Relaxed structures from a DFT study of N at the coincidence interface of Ir(111) with Ta-terminated WC-type TaN(0001)

They can include metastable forms and reference structures, such as a clean host or a free molecule. Learned potentials proposed many of the starting structures, and made any amorphous part.

A periodic cell (Ir96N40Ta52), relaxed in r2SCAN with the first 42 atoms held:
188
Lattice="10.8748 0 0 -5.4374 9.4178 0 -5.4374 3.1393 24.319" pbc="T T T"
N 0.795 2.905 20.418
N 3.692 3.577 20.423
N -1.303 5.081 20.423
N 1.629 5.771 20.401
N -6.347 6.482 20.418
N -0.437 7.926 20.418
N 2.497 8.655 20.423
N -4.267 4.31 20.462
N -3.405 7.219 20.454
N -5.475 9.406 20.454
N -2.546 10.105 20.454
N 0.405 10.814 20.462
N -7.564 11.607 20.462
Ta 5.283 3.018 21.908
Ta -2.583 3.983 21.908
Ta 0.355 4.648 21.879
Ta 3.238 5.229 21.879
Ta -4.751 5.972 21.906
Ta -1.693 6.804 21.905
Ta 1.294 7.435 21.879
Ta -6.691 8.131 21.905
Ta -3.809 8.91 21.89
Ta -0.793 9.563 21.906
Ta -8.689 10.312 21.908
Ta -5.882 11.196 21.906
Ta -3.043 11.796 21.905
Ir 1.629 5.771 24.042
Ir 0.355 3.316 24.122
Ir 3.125 3.526 24.098
Ir -1.063 5.597 24.098
Ir -6.483 5.896 24.122
Ir -5.123 8.137 24.125
Ir 0.139 8.101 24.122
Ir -8.05 8.189 24.098
Ir -2.482 8.158 24.125
Ir -3.821 10.435 24.125
Ir -3.694 5.772 24.177
Ir -6.584 10.38 24.177
Ir -1.148 10.579 24.177
Ir -2.432 3.304 24.312
Ir -5.079 3.487 24.312
Ir -9.352 10.521 24.312
Ir 3.027 1.824 2.127
Ir 5.73 1.846 2.094
Ir 0.284 1.917 2.131
Ir 8.428 1.901 2.09
Ir -1.121 4.237 2.094
Ir 1.649 4.217 2.087
Ir 4.344 4.186 2.095
Ir 7.031 4.21 2.093
Ir -2.505 6.562 2.13
Ir 0.256 6.559 2.086
Ir 2.975 6.594 2.079
Ir 5.647 6.563 2.133
Ir -1.053 8.892 2.136
Ir 1.656 8.949 2.095
Ir 4.361 8.982 2.123
Ir -3.81 8.93 2.198
Ir -1.089 1.113 4.317
Ir 4.36 1.08 4.329
Ir 7.075 1.088 4.308
Ir 2.982 3.448 4.321
Ir 5.69 3.442 4.308
Ir -2.456 3.462 4.303
Ir 0.272 3.471 4.313
Ir -3.835 5.798 4.325
Ir -1.09 5.808 4.313
Ir 1.627 5.803 4.301
Ir 4.317 5.793 4.309
Ir 0.289 8.143 4.317
Ir -5.185 8.152 4.345
Ir 2.989 8.153 4.308
Ir 1.626 1.105 4.352
Ir -2.442 8.151 4.351
Ir -1.093 2.667 6.513
Ir 4.322 2.692 6.528
Ir 7.054 2.675 6.494
Ir -2.431 5.039 6.508
Ir 0.285 5.036 6.539
Ir 5.701 5.032 6.528
Ir -3.806 7.382 6.536
Ir -1.07 7.392 6.541
Ir 4.338 7.364 6.542
Ir -5.178 9.727 6.535
Ir -2.454 9.749 6.542
Ir 0.264 9.745 6.528
Ir 2.978 9.714 6.518
Ir 1.611 2.689 6.55
Ir 2.98 5.036 6.556
Ir 1.631 7.382 6.553
Ir 2.953 1.908 8.747
Ir 5.659 1.938 8.71
Ir 8.398 1.859 8.67
Ir -1.066 4.25 8.684
Ir 7.095 4.271 8.675
Ir -2.427 6.632 8.722
Ir 4.345 8.928 8.732
Ir -3.81 8.957 8.742
Ir 0.247 1.862 8.753
Ir 1.628 4.24 8.809
Ir 4.347 4.29 8.758
Ir 0.272 6.609 8.771
Ir 2.98 6.618 8.782
Ir 5.736 6.616 8.771
Ir -1.114 9.002 8.756
Ir 1.585 8.966 8.758
Ir -2.449 3.446 10.77
Ir 5.771 3.572 10.909
Ir -6.641 10.453 10.93
Ir 1.541 10.591 10.906
Ir 0.26 3.407 11.04
Ir -3.701 5.815 10.991
Ir -1.048 5.782 10.96
Ir -2.447 8.227 11.049
Ir -3.852 10.513 11.049
Ir -1.128 10.649 11.017
Ir 3.06 3.574 11.099
Ir 4.342 5.935 11.079
Ir -5.149 8.169 11.075
Ir 0.191 8.175 11.055
Ir 2.834 8.22 11.117
Ir 1.633 5.837 11.184
N -0.904 3.33 12.744
Ta -2.732 4.004 13.235
Ta 2.425 2.333 13.305
Ta 5.276 2.981 13.293
Ta 0.373 4.758 13.308
Ta 3.258 5.21 13.335
Ta -4.758 5.982 13.294
Ta -1.708 6.782 13.286
Ta 1.298 7.461 13.329
Ta 4.19 8.078 13.315
Ta -3.749 8.856 13.301
Ta -0.796 9.554 13.29
Ta 2.212 10.252 13.297
Ta -5.783 10.933 13.284
N -2.527 10.071 14.747
N 0.398 10.784 14.744
N -2.141 2.09 14.772
N 0.84 2.839 14.799
N 3.702 3.552 14.783
N -4.286 4.289 14.754
N -1.324 5.078 14.783
N 1.643 5.757 14.804
N 4.531 6.45 14.805
N -3.408 7.195 14.753
N -0.439 7.915 14.783
N 2.502 8.623 14.798
N -5.461 9.334 14.783
Ta -2.56 3.812 16.143
Ta 2.472 2.358 16.172
Ta 5.393 3.082 16.168
Ta 0.369 4.537 16.165
Ta 3.299 5.259 16.187
Ta -4.657 5.982 16.174
Ta -1.723 6.713 16.166
Ta 1.219 7.438 16.185
Ta -6.727 8.16 16.186
Ta -3.802 8.881 16.172
Ta -0.866 9.604 16.169
Ta 2.062 10.336 16.169
Ta -5.893 11.066 16.162
N 0.792 2.856 17.596
N 3.725 3.567 17.605
N -4.231 4.298 17.6
N -1.312 5.028 17.592
N 1.627 5.751 17.601
N -6.316 6.476 17.609
N -3.395 7.199 17.604
N -0.463 7.925 17.602
N 2.478 8.66 17.609
N -5.474 9.382 17.609
N -2.546 10.093 17.605
N 0.384 10.821 17.606
N -7.568 11.56 17.596
Ta 5.393 3.093 19.04
Ta -2.562 3.837 19.032
Ta 0.369 4.561 19.018
Ta 3.299 5.271 19.026
Ta -4.655 5.998 19.037
Ta -1.725 6.729 19.031
Ta 1.218 7.452 19.024
Ta -6.73 8.182 19.038
Ta -3.807 8.901 19.039
Ta -0.87 9.618 19.036
Ta -8.815 10.355 19.04
Ta -5.897 11.088 19.033
Ta -2.969 11.792 19.033

A periodic cell (Ir96N40Ta52), relaxed in r2SCAN with the first 42 atoms held:
188
Lattice="10.8748 0 0 -5.4374 9.4178 0 -5.4374 3.1393 24.319" pbc="T T T"
N 0.795 2.905 20.418
N 3.692 3.577 20.423
N -1.303 5.081 20.423
N 1.629 5.771 20.401
N -6.347 6.482 20.418
N -0.437 7.926 20.418
N 2.497 8.655 20.423
N -4.267 4.31 20.462
N -3.405 7.219 20.454
N -5.475 9.406 20.454
N -2.546 10.105 20.454
N 0.405 10.814 20.462
N -7.564 11.607 20.462
Ta 5.283 3.018 21.908
Ta -2.583 3.983 21.908
Ta 0.355 4.648 21.879
Ta 3.238 5.229 21.879
Ta -4.751 5.972 21.906
Ta -1.693 6.804 21.905
Ta 1.294 7.435 21.879
Ta -6.691 8.131 21.905
Ta -3.809 8.91 21.89
Ta -0.793 9.563 21.906
Ta -8.689 10.312 21.908
Ta -5.882 11.196 21.906
Ta -3.043 11.796 21.905
Ir 1.629 5.771 24.042
Ir 0.355 3.316 24.122
Ir 3.125 3.526 24.098
Ir -1.063 5.597 24.098
Ir -6.483 5.896 24.122
Ir -5.123 8.137 24.125
Ir 0.139 8.101 24.122
Ir -8.05 8.189 24.098
Ir -2.482 8.158 24.125
Ir -3.821 10.435 24.125
Ir -3.694 5.772 24.177
Ir -6.584 10.38 24.177
Ir -1.148 10.579 24.177
Ir -2.432 3.304 24.312
Ir -5.079 3.487 24.312
Ir -9.352 10.521 24.312
Ir 3.019 1.816 2.123
Ir 5.723 1.837 2.081
Ir 0.277 1.91 2.128
Ir 8.422 1.891 2.083
Ir -1.128 4.228 2.092
Ir 1.641 4.209 2.083
Ir 4.336 4.178 2.091
Ir 7.024 4.201 2.086
Ir 0.249 6.548 2.083
Ir -2.512 6.553 2.126
Ir 2.969 6.584 2.08
Ir 5.643 6.554 2.13
Ir -1.06 8.88 2.131
Ir 1.648 8.938 2.089
Ir 4.355 8.975 2.121
Ir -3.815 8.921 2.196
Ir -1.103 1.102 4.311
Ir 1.615 1.093 4.346
Ir 4.35 1.065 4.316
Ir 7.065 1.072 4.284
Ir -2.467 3.447 4.3
Ir 2.968 3.434 4.315
Ir 5.68 3.423 4.294
Ir 0.258 3.457 4.311
Ir -3.846 5.781 4.315
Ir -1.1 5.792 4.313
Ir 1.614 5.786 4.298
Ir 4.308 5.779 4.31
Ir -5.198 8.138 4.341
Ir -2.452 8.134 4.346
Ir 0.279 8.126 4.308
Ir 2.973 8.137 4.307
Ir -1.113 2.648 6.515
Ir 7.042 2.643 6.477
Ir 1.594 2.67 6.539
Ir 4.307 2.671 6.513
Ir -2.449 5.012 6.509
Ir 2.956 5.016 6.549
Ir 5.688 5.004 6.51
Ir 4.318 7.345 6.532
Ir -3.819 7.36 6.521
Ir -1.084 7.372 6.536
Ir -5.197 9.714 6.524
Ir -2.467 9.731 6.527
Ir 0.255 9.724 6.503
Ir 2.957 9.695 6.505
Ir 0.257 5.012 6.551
Ir 1.607 7.355 6.553
Ir 0.227 1.846 8.749
Ir 8.375 1.832 8.678
Ir 2.931 1.892 8.734
Ir 5.643 1.911 8.685
Ir -1.089 4.2 8.735
Ir 7.077 4.243 8.676
Ir 4.321 4.264 8.728
Ir -2.439 6.592 8.705
Ir 5.698 6.601 8.73
Ir -3.827 8.949 8.711
Ir 1.56 8.936 8.744
Ir 4.313 8.925 8.703
Ir -1.134 8.973 8.737
Ir 1.616 4.223 8.786
Ir 0.242 6.574 8.784
Ir 2.957 6.593 8.784
Ir -2.47 3.365 10.846
Ir 5.726 3.522 10.857
Ir -3.79 5.733 10.86
Ir -5.266 8.208 10.913
Ir -2.449 8.244 10.924
Ir 1.494 10.538 10.888
Ir 0.267 3.396 11.019
Ir -6.653 10.454 10.997
Ir -1.164 10.619 11.012
Ir 3.041 3.555 11.074
Ir -1.067 5.657 11.078
Ir 4.342 5.91 11.096
Ir 0.171 8.129 11.051
Ir 2.822 8.202 11.113
Ir -3.887 10.52 11.094
Ir 1.608 5.802 11.182
N -3.353 7.12 12.325
Ta -0.432 1.754 13.284
Ta 2.448 2.352 13.291
Ta 5.33 2.987 13.281
Ta -2.562 3.909 13.297
Ta 0.37 4.618 13.322
Ta 3.252 5.213 13.328
Ta 1.316 7.437 13.322
Ta 4.207 8.104 13.299
Ta -3.841 8.835 13.312
Ta -0.786 9.548 13.285
Ta 2.191 10.292 13.287
Ta -4.685 5.96 13.354
Ta -1.676 6.754 13.378
N -2.106 2.163 14.745
N -2.537 10.082 14.739
N 0.412 10.786 14.741
N 0.817 2.88 14.772
N 3.72 3.557 14.773
N -4.246 4.296 14.761
N -1.274 5.066 14.791
N 1.648 5.756 14.798
N 4.552 6.45 14.79
N -0.415 7.923 14.802
N 2.519 8.64 14.778
N -5.457 9.391 14.752
N -3.392 7.2 14.855
Ta 2.482 2.367 16.165
Ta 5.406 3.086 16.164
Ta -2.549 3.831 16.171
Ta 0.387 4.555 16.18
Ta 3.313 5.264 16.181
Ta -4.645 5.99 16.2
Ta -1.707 6.727 16.205
Ta 1.234 7.449 16.181
Ta -6.716 8.176 16.172
Ta -3.797 8.899 16.182
Ta -0.86 9.612 16.166
Ta 2.072 10.348 16.164
Ta -5.884 11.082 16.165
N 0.803 2.862 17.599
N 3.733 3.572 17.601
N -4.226 4.301 17.611
N -1.302 5.036 17.612
N 1.639 5.761 17.602
N -6.312 6.486 17.61
N -3.391 7.211 17.626
N -0.451 7.937 17.61
N 2.487 8.67 17.602
N -5.472 9.394 17.606
N -2.54 10.103 17.605
N 0.391 10.826 17.602
N -7.564 11.566 17.602
Ta 5.396 3.096 19.04
Ta -2.559 3.84 19.042
Ta 0.375 4.564 19.024
Ta 3.303 5.275 19.024
Ta -4.654 6.002 19.045
Ta -1.72 6.735 19.042
Ta 1.224 7.458 19.024
Ta -6.727 8.187 19.034
Ta -3.805 8.907 19.043
Ta -0.866 9.623 19.036
Ta -8.812 10.359 19.039
Ta -5.893 11.092 19.035
Ta -2.965 11.796 19.031

A periodic cell (Ir95N40Ta52), relaxed in r2SCAN with the first 42 atoms held:
187
Lattice="10.8748 0 0 -5.4374 9.4178 0 -5.4374 3.1393 24.319" pbc="T T T"
N 0.795 2.905 20.418
N 3.692 3.577 20.423
N -1.303 5.081 20.423
N 1.629 5.771 20.401
N -6.347 6.482 20.418
N -0.437 7.926 20.418
N 2.497 8.655 20.423
N -4.267 4.31 20.462
N -3.405 7.219 20.454
N -5.475 9.406 20.454
N -2.546 10.105 20.454
N 0.405 10.814 20.462
N -7.564 11.607 20.462
Ta 5.283 3.018 21.908
Ta -2.583 3.983 21.908
Ta 0.355 4.648 21.879
Ta 3.238 5.229 21.879
Ta -4.751 5.972 21.906
Ta -1.693 6.804 21.905
Ta 1.294 7.435 21.879
Ta -6.691 8.131 21.905
Ta -3.809 8.91 21.89
Ta -0.793 9.563 21.906
Ta -8.689 10.312 21.908
Ta -5.882 11.196 21.906
Ta -3.043 11.796 21.905
Ir 1.629 5.771 24.042
Ir 0.355 3.316 24.122
Ir 3.125 3.526 24.098
Ir -1.063 5.597 24.098
Ir -6.483 5.896 24.122
Ir -5.123 8.137 24.125
Ir 0.139 8.101 24.122
Ir -8.05 8.189 24.098
Ir -2.482 8.158 24.125
Ir -3.821 10.435 24.125
Ir -3.694 5.772 24.177
Ir -6.584 10.38 24.177
Ir -1.148 10.579 24.177
Ir -2.432 3.304 24.312
Ir -5.079 3.487 24.312
Ir -9.352 10.521 24.312
Ir 3.036 1.78 2.134
Ir 5.743 1.795 2.095
Ir 0.295 1.874 2.145
Ir 8.443 1.85 2.103
Ir 4.36 4.137 2.1
Ir -1.105 4.187 2.111
Ir 1.661 4.174 2.093
Ir 7.051 4.159 2.101
Ir -2.492 6.513 2.136
Ir 0.266 6.508 2.09
Ir 2.991 6.545 2.092
Ir 5.667 6.511 2.139
Ir -1.044 8.84 2.134
Ir 1.668 8.897 2.101
Ir 4.376 8.936 2.133
Ir -3.799 8.883 2.203
Ir -1.069 1.033 4.333
Ir 4.376 0.997 4.334
Ir 7.095 1.008 4.312
Ir -2.436 3.382 4.324
Ir 0.295 3.39 4.343
Ir 3.001 3.367 4.327
Ir 5.711 3.358 4.312
Ir -3.811 5.716 4.333
Ir -1.066 5.735 4.341
Ir 1.647 5.724 4.311
Ir 4.342 5.713 4.327
Ir 0.305 8.064 4.316
Ir 3.006 8.072 4.328
Ir 1.647 1.027 4.36
Ir -5.163 8.073 4.362
Ir -2.424 8.07 4.354
Ir -1.074 2.566 6.532
Ir 4.352 2.572 6.537
Ir 7.087 2.564 6.507
Ir -2.398 4.932 6.529
Ir 5.736 4.92 6.534
Ir -3.776 7.278 6.55
Ir 0.285 9.632 6.53
Ir 2.999 9.606 6.536
Ir 1.643 2.576 6.579
Ir 0.306 4.916 6.571
Ir 3.008 4.917 6.573
Ir -1.049 7.284 6.561
Ir 1.646 7.258 6.569
Ir 4.361 7.254 6.556
Ir -5.156 9.63 6.555
Ir -2.428 9.638 6.555
Ir 8.432 1.716 8.715
Ir 5.7 1.795 8.711
Ir 7.173 4.138 8.682
Ir 4.37 8.797 8.74
Ir 0.265 1.744 8.768
Ir 3.012 1.761 8.787
Ir -1.035 4.093 8.765
Ir 1.695 4.103 8.828
Ir 4.406 4.143 8.754
Ir -2.401 6.504 8.764
Ir 0.286 6.454 8.791
Ir 3.022 6.48 8.814
Ir 5.777 6.482 8.76
Ir -3.773 8.845 8.764
Ir 1.601 8.822 8.754
Ir -1.087 8.867 8.794
Ir 5.868 3.42 10.821
Ir -2.361 3.198 10.931
Ir 1.468 10.371 10.888
Ir -3.666 5.655 11.026
Ir 4.415 5.685 11.036
Ir 0.198 7.98 11.045
Ir -2.431 8.122 11.05
Ir -6.606 10.276 11.01
Ir -3.897 10.346 11.024
Ir 3.207 3.247 11.079
Ir 0.416 3.267 11.134
Ir -1.022 5.533 11.101
Ir -5.129 7.989 11.09
Ir 2.872 8.035 11.061
Ir 1.65 5.67 11.183
N 4.013 1.904 12.479
Ta -0.659 9.587 13.065
Ta -0.529 1.796 13.299
Ta 2.229 2.431 13.309
Ta 5.379 3.168 13.271
Ta -2.586 4.03 13.294
Ta 0.325 4.683 13.339
Ta 3.251 5.266 13.325
Ta -4.717 6.095 13.297
Ta -1.686 6.839 13.273
Ta 1.334 7.462 13.317
Ta -6.699 8.219 13.294
Ta -3.808 8.982 13.283
Ta 2.139 10.412 13.291
N -3.403 7.276 14.734
N -0.444 7.995 14.717
N -5.501 9.455 14.74
N 0.404 10.862 14.706
N -2.142 2.242 14.769
N 0.732 2.948 14.811
N 3.674 3.648 14.783
N -4.252 4.396 14.764
N -1.32 5.124 14.785
N 1.618 5.811 14.797
N 4.526 6.532 14.773
N 2.489 8.71 14.771
N -2.633 10.157 14.769
Ta 5.378 3.147 16.149
Ta -0.894 9.675 16.099
Ta 2.449 2.421 16.164
Ta -2.576 3.893 16.171
Ta 0.352 4.612 16.187
Ta 3.287 5.32 16.175
Ta -4.663 6.053 16.167
Ta -1.727 6.789 16.153
Ta 1.205 7.505 16.163
Ta -6.746 8.23 16.166
Ta -3.824 8.952 16.155
Ta 2.04 10.406 16.156
Ta -5.921 11.136 16.175
N 0.781 2.898 17.605
N 3.717 3.61 17.595
N -4.246 4.346 17.6
N -1.322 5.084 17.601
N 1.621 5.802 17.598
N -6.326 6.523 17.599
N -3.402 7.248 17.597
N -0.472 7.981 17.578
N 2.463 8.707 17.595
N -5.488 9.426 17.601
N -2.553 10.139 17.585
N 0.364 10.863 17.579
N -7.588 11.603 17.605
Ta 5.385 3.116 19.032
Ta -2.57 3.861 19.041
Ta 0.365 4.585 19.024
Ta 3.294 5.296 19.02
Ta -4.661 6.023 19.033
Ta -1.729 6.755 19.026
Ta 1.213 7.479 19.016
Ta -6.735 8.205 19.03
Ta -3.812 8.924 19.031
Ta -0.876 9.642 19.016
Ta -8.825 10.378 19.034
Ta -5.904 11.11 19.037
Ta -2.975 11.814 19.027

A slab (Ir96N40Ta52), relaxed in r2SCAN with the first 42 atoms held:
188
Lattice="10.8748 0 0 -5.4374 9.4178 0 0 0 34.94" pbc="T T F"
N 0.794 2.904 13.614
N 3.691 3.576 13.62
N -1.304 5.081 13.62
N 1.628 5.771 13.597
N 4.528 6.481 13.614
N -0.437 7.926 13.614
N 2.497 8.654 13.62
N 2.89 0.687 13.651
N 5.841 1.395 13.658
N 8.748 2.189 13.658
N 6.608 4.309 13.658
N -3.405 7.219 13.651
N 5.399 9.405 13.651
Ta 4.644 0.145 15.103
Ta 7.623 0.894 15.105
Ta -0.446 1.777 15.103
Ta 2.394 2.377 15.102
Ta 5.282 3.017 15.105
Ta 8.292 3.983 15.105
Ta 0.354 4.648 15.075
Ta 3.237 5.228 15.075
Ta 6.123 5.971 15.103
Ta -1.693 6.804 15.102
Ta 1.293 7.435 15.075
Ta 4.184 8.131 15.102
Ta -3.809 8.91 15.086
Ir 1.628 5.771 17.238
Ir 1.616 1.017 17.322
Ir 0.355 3.316 17.318
Ir 3.124 3.526 17.295
Ir -1.064 5.597 17.295
Ir 4.391 5.895 17.318
Ir 0.139 8.101 17.318
Ir 5.751 8.137 17.322
Ir -2.483 8.158 17.322
Ir 2.824 8.189 17.295
Ir 9.727 0.962 17.374
Ir 4.289 1.16 17.374
Ir 7.18 5.771 17.374
Ir 6.96 1.103 17.509
Ir 8.442 3.304 17.509
Ir 5.795 3.487 17.509
N 5.393 9.393 5.377
Ta 4.162 8.208 6.449
Ta 4.578 0.226 6.507
Ta 7.463 0.945 6.523
Ta -0.455 1.634 6.451
Ta 2.479 2.406 6.521
Ta 5.394 3.113 6.511
Ta 8.3 3.853 6.508
Ta 0.386 4.582 6.502
Ta 3.298 5.262 6.502
Ta 6.237 5.992 6.523
Ta -1.709 6.715 6.505
Ta 1.186 7.464 6.502
Ta -3.84 8.918 6.452
N 2.893 0.7 7.97
N 5.816 1.42 7.973
N 8.732 2.156 7.971
N 0.795 2.879 7.966
N 3.715 3.592 7.968
N 6.646 4.327 7.973
N -1.305 5.055 7.968
N 1.621 5.764 7.962
N 4.554 6.486 7.967
N -3.389 7.213 7.97
N -0.455 7.942 7.967
N 2.458 8.669 7.967
N 5.394 9.394 7.993
Ta 4.559 0.213 9.361
Ta 7.49 0.942 9.363
Ta -0.464 1.671 9.356
Ta 2.463 2.384 9.359
Ta 5.393 3.112 9.365
Ta 8.319 3.841 9.362
Ta 0.37 4.562 9.352
Ta 3.299 5.285 9.351
Ta 6.225 6.015 9.363
Ta -1.72 6.74 9.358
Ta 1.214 7.46 9.352
Ta 4.136 8.184 9.353
Ta -3.805 8.909 9.358
N 2.885 0.693 10.799
N 5.816 1.422 10.8
N 8.741 2.154 10.8
N 0.79 2.872 10.79
N 3.721 3.589 10.79
N 6.642 4.319 10.8
N -1.307 5.049 10.791
N 1.628 5.77 10.78
N 4.553 6.497 10.789
N -3.395 7.221 10.8
N -0.463 7.944 10.791
N 2.472 8.672 10.79
N 5.394 9.397 10.796
Ta 4.566 0.209 12.232
Ta 7.495 0.944 12.236
Ta -0.461 1.677 12.229
Ta 2.466 2.384 12.226
Ta 5.39 3.104 12.237
Ta 8.312 3.846 12.236
Ta 0.37 4.569 12.213
Ta 3.297 5.282 12.213
Ta 6.218 6.008 12.232
Ta -1.724 6.739 12.227
Ta 1.217 7.461 12.212
Ta 4.142 8.19 12.224
Ta -3.81 8.91 12.232
Ir 0.256 0.257 19.609
Ir 2.977 0.299 19.609
Ir 8.369 0.262 19.647
Ir 1.657 2.651 19.619
Ir 4.362 2.689 19.647
Ir -2.408 4.945 19.648
Ir 0.296 4.965 19.613
Ir 2.992 5.02 19.614
Ir -3.784 7.34 19.609
Ir -1.087 7.307 19.619
Ir 1.597 7.329 19.614
Ir 4.317 7.356 19.619
Ir 5.65 0.264 19.651
Ir -1.049 2.591 19.651
Ir 7.066 2.631 19.712
Ir 5.722 5.043 19.65
Ir 0.289 1.834 21.839
Ir 2.995 1.851 21.842
Ir -1.069 4.182 21.845
Ir 1.645 4.2 21.836
Ir 4.355 4.228 21.845
Ir -2.447 6.55 21.842
Ir 0.261 6.544 21.836
Ir 2.983 6.57 21.836
Ir 5.71 6.579 21.839
Ir -3.808 8.91 21.831
Ir -1.11 8.901 21.839
Ir 1.603 8.903 21.846
Ir 4.342 8.913 21.842
Ir 5.696 1.848 21.861
Ir 8.432 1.836 21.861
Ir 7.075 4.212 21.86
Ir 1.632 1.061 24.075
Ir 4.345 1.056 24.071
Ir 7.066 1.058 24.069
Ir 9.793 1.062 24.071
Ir 0.276 3.416 24.067
Ir 2.991 3.417 24.066
Ir 5.705 3.42 24.069
Ir 8.431 3.417 24.068
Ir -1.09 5.769 24.066
Ir 1.629 5.771 24.057
Ir 4.346 5.776 24.067
Ir 7.064 5.776 24.071
Ir -2.45 8.124 24.075
Ir 0.267 8.121 24.067
Ir 2.988 8.127 24.066
Ir 5.708 8.128 24.075
Ir 0.273 0.278 26.282
Ir 2.99 0.275 26.281
Ir 5.708 0.275 26.278
Ir 8.428 0.278 26.276
Ir -1.086 2.632 26.278
Ir 1.633 2.632 26.279
Ir 4.349 2.631 26.276
Ir 7.067 2.632 26.276
Ir -2.449 4.987 26.276
Ir 0.273 4.985 26.276
Ir 2.989 4.988 26.275
Ir 5.707 4.988 26.278
Ir -3.809 7.342 26.281
Ir -1.09 7.338 26.279
Ir 1.629 7.34 26.276
Ir 4.347 7.343 26.279
Ir 5.709 1.846 28.448
Ir 8.428 1.847 28.448
Ir -1.087 4.2 28.448
Ir 1.634 4.201 28.448
Ir 4.351 4.202 28.448
Ir 7.068 4.202 28.448
Ir 0.27 6.554 28.447
Ir 2.99 6.558 28.448
Ir 1.629 8.911 28.448
Ir 0.273 1.849 28.45
Ir 2.993 1.846 28.452
Ir -2.45 6.555 28.451
Ir 5.707 6.556 28.451
Ir -3.807 8.911 28.453
Ir -1.087 8.909 28.45
Ir 4.35 8.913 28.452
